Relaxed surfaces of YCu2P2 (P-3m1)

Miller indices refer to the conventional cell with roughly a = 3.9 Å, c = 6.5 Å. A slab's termination, or an adsorbate's site, needn't be the most stable one. Unless it was free, the lattice is the bulk crystal's, which may come from another functional.

A (10-11) slab (10 Cu, 10 P and 5 Y atoms), relaxed in r2SCAN:
25
Lattice="3.8931 0 0 1.9466 7.24 0 0 0 29.0376" pbc="T T F"
P 3.893 0.368 8.265
Cu 1.947 1.457 8.264
Y 3.893 5.661 8.603
P 1.947 3.673 8.719
Cu 3.893 2.578 9.405
Cu 1.947 7.228 10.595
P 3.893 6.135 11.34
Y 1.947 4.088 11.521
P 3.893 2.058 11.734
Cu 1.947 0.985 12.43
Cu 3.893 5.644 13.614
P 1.947 4.565 14.327
Y 3.893 2.53 14.519
P 1.947 0.494 14.71
Cu 1.947 6.655 15.424
Cu 1.947 4.074 16.607
P 3.893 3.002 17.303
Y 1.947 0.972 17.516
P 1.947 6.164 17.698
Cu 3.893 5.071 18.443
Cu 3.893 2.481 19.633
P 1.947 1.386 20.319
Y 1.947 6.638 20.434
Cu 1.947 3.602 20.774
P 3.893 4.691 20.772

A (0001) slab (4 Cu, 4 P and 2 Y atoms), relaxed in r2SCAN:
10
Lattice="3.8931 0 0 -1.9466 3.3716 0 0 0 26.3781" pbc="T T F"
Cu 1.947 1.124 7.899
P 0 2.248 8.183
Y 0 0 9.959
P 1.947 1.124 11.701
Cu 0 2.248 12.328
Cu 1.947 1.124 14.05
P 0 2.248 14.677
Y 0 0 16.419
P 1.947 1.124 18.195
Cu 0 2.248 18.479

A (10-12) slab (12 Cu, 12 P and 6 Y atoms), relaxed in r2SCAN:
30
Lattice="3.8931 0 0 0 9.3016 0 0 0 27.8415" pbc="T T F"
P 1.947 2.431 7.668
Y 0 4.365 8.121
Cu 0 1.414 8.182
P 1.947 6.33 8.447
Cu 0 7.36 8.762
P 0 9.277 9.927
Cu 1.947 7.998 10.261
Y 1.947 2.01 10.457
Cu 1.947 5.253 10.549
P 0 3.979 10.903
P 1.947 6.829 12.303
Cu 0 5.594 12.62
Y 0 8.817 12.742
Cu 0 2.769 12.903
P 1.947 1.512 13.236
P 0 4.395 14.605
Cu 1.947 3.138 14.938
Y 1.947 6.391 15.1
Cu 1.947 0.313 15.222
P 0 8.38 15.538
P 1.947 1.928 16.938
Cu 0 0.654 17.293
Y 0 3.897 17.385
Cu 0 7.211 17.58
P 1.947 5.931 17.915
Cu 1.947 7.849 19.08
P 0 8.878 19.394
Y 1.947 1.542 19.721
Cu 1.947 4.493 19.66
P 0 3.476 20.173

A (10-13) slab (12 Cu, 12 P and 6 Y atoms), relaxed in r2SCAN:
30
Lattice="3.8931 0 0 1.9466 11.9731 0 0 0 26.0056" pbc="T T F"
P 1.947 1.555 7.65
Cu 3.893 0.448 7.947
Y 3.893 3.365 8.472
P 1.947 5.231 9.192
P 1.947 10.654 9.383
Cu 3.893 6.193 9.688
Cu 3.893 9.568 9.779
Y 1.947 0.58 10.296
Cu 1.947 3.765 11.039
P 3.893 2.457 11.139
P 3.893 7.84 11.225
Cu 1.947 6.524 11.284
Y 1.947 9.737 12.127
Cu 3.893 0.901 12.871
P 1.947 4.976 13.049
P 3.893 11.586 12.956
Cu 3.893 3.688 13.135
Y 3.893 6.825 13.879
Cu 3.893 10.038 14.722
P 1.947 8.722 14.78
P 3.893 2.132 14.867
Cu 1.947 0.824 14.967
Y 1.947 4.009 15.71
Cu 1.947 6.994 16.227
Cu 1.947 10.369 16.318
P 3.893 5.908 16.623
P 3.893 11.331 16.814
Y 3.893 1.224 17.534
Cu 3.893 4.141 18.059
P 1.947 3.034 18.356

A (10-11) slab (6 Cu, 6 P and 3 Y atoms), relaxed in r2SCAN:
15
Lattice="3.8931 0 0 1.9466 7.24 0 0 0 23.0702" pbc="T T F"
Cu 1.945 1.461 8.246
P 3.891 0.37 8.256
Y 3.893 5.651 8.595
P 1.944 3.665 8.716
Cu 3.891 2.564 9.433
Cu 3.892 0.007 10.594
P 3.893 6.142 11.319
Y 1.947 4.1 11.535
P 3.893 2.058 11.752
Cu 1.947 0.953 12.476
Cu 3.895 5.636 13.637
P 1.949 4.534 14.354
Y 3.893 2.548 14.476
P 1.948 0.59 14.814
Cu 1.948 6.739 14.824

A (10-11) slab with H added as an adsorbate (12 Cu, 1 H, 12 P and 6 Y atoms), relaxed in r2SCAN with the first 16 atoms held:
31
Lattice="1.9466 7.24 0 -7.7863 0 0 0 0 23.0702" pbc="T T F"
P -3.895 0.37 7.006
P -0.002 0.37 7.006
Cu -5.841 1.461 6.996
Cu -1.948 1.461 6.996
Y -3.893 5.651 7.345
Y 0 5.651 7.345
P -5.842 3.665 7.466
P -1.949 3.665 7.466
Cu -3.895 2.564 8.183
Cu -0.002 2.564 8.183
Cu -3.894 0.007 9.344
Cu -0.001 0.007 9.344
P -3.893 6.142 10.069
P 0 6.142 10.069
Y -5.84 4.1 10.285
Y -1.947 4.1 10.285
P -3.925 2.074 10.526
P 0.032 2.075 10.528
Cu -1.947 1.044 10.748
Cu -5.84 0.908 11.261
Cu -3.894 5.608 12.366
Cu -0.002 5.59 12.405
P -5.84 4.525 13.118
P -1.948 4.513 13.112
Y -3.908 2.562 13.223
Y 0.021 2.558 13.229
Cu -5.819 6.759 13.457
Cu -1.965 6.752 13.453
P -5.837 0.612 13.605
P -1.948 0.532 13.832
H -1.95 0.278 15.238

A (10-11) slab with H added as an adsorbate (12 Cu, 1 H, 12 P and 6 Y atoms), relaxed in r2SCAN with the first 16 atoms held:
31
Lattice="1.9466 7.24 0 -7.7863 0 0 0 0 23.0702" pbc="T T F"
P -3.895 0.37 7.006
P -0.002 0.37 7.006
Cu -5.841 1.461 6.996
Cu -1.948 1.461 6.996
Y -3.893 5.651 7.345
Y 0 5.651 7.345
P -5.842 3.665 7.466
P -1.949 3.665 7.466
Cu -3.895 2.564 8.183
Cu -0.002 2.564 8.183
Cu -3.894 0.007 9.344
Cu -0.001 0.007 9.344
P -3.893 6.142 10.069
P 0 6.142 10.069
Y -5.84 4.1 10.285
Y -1.947 4.1 10.285
P -3.877 2.061 10.496
P -0.015 2.066 10.494
Cu -5.841 1.015 11.145
Cu -1.945 0.938 11.23
Cu -3.895 5.41 12.322
Cu -0.001 5.569 12.369
P -5.848 4.453 13.125
P -1.942 4.458 13.13
Y -3.872 2.473 13.205
Y -0.024 2.493 13.194
P -5.841 0.471 13.478
Cu -5.842 6.665 13.54
Cu -1.944 6.666 13.545
P -1.946 0.53 13.57
H -5.841 1.494 14.547

A (10-11) slab (12 Cu, 12 P and 6 Y atoms), relaxed in r2SCAN with the first 16 atoms held:
30
Lattice="1.9466 7.24 0 -7.7863 0 0 0 0 23.0702" pbc="T T F"
P -3.895 0.37 7.006
P -0.002 0.37 7.006
Cu -5.841 1.461 6.996
Cu -1.948 1.461 6.996
Y -3.893 5.651 7.345
Y 0 5.651 7.345
P -5.842 3.665 7.466
P -1.949 3.665 7.466
Cu -3.895 2.564 8.183
Cu -0.002 2.564 8.183
Cu -3.894 0.007 9.344
Cu -0.001 0.007 9.344
P -3.893 6.142 10.069
P 0 6.142 10.069
Y -5.84 4.1 10.285
Y -1.947 4.1 10.285
P -3.893 2.058 10.501
P 0 2.058 10.502
Cu -5.84 0.95 11.229
Cu -1.946 0.959 11.219
Cu -3.895 5.638 12.39
Cu -0.001 5.64 12.394
P -5.84 4.534 13.107
P -1.948 4.534 13.109
Y -3.89 2.549 13.221
Y 0.002 2.549 13.223
P -1.946 0.589 13.55
P -5.84 0.592 13.568
Cu -5.839 6.739 13.58
Cu -1.947 6.741 13.577
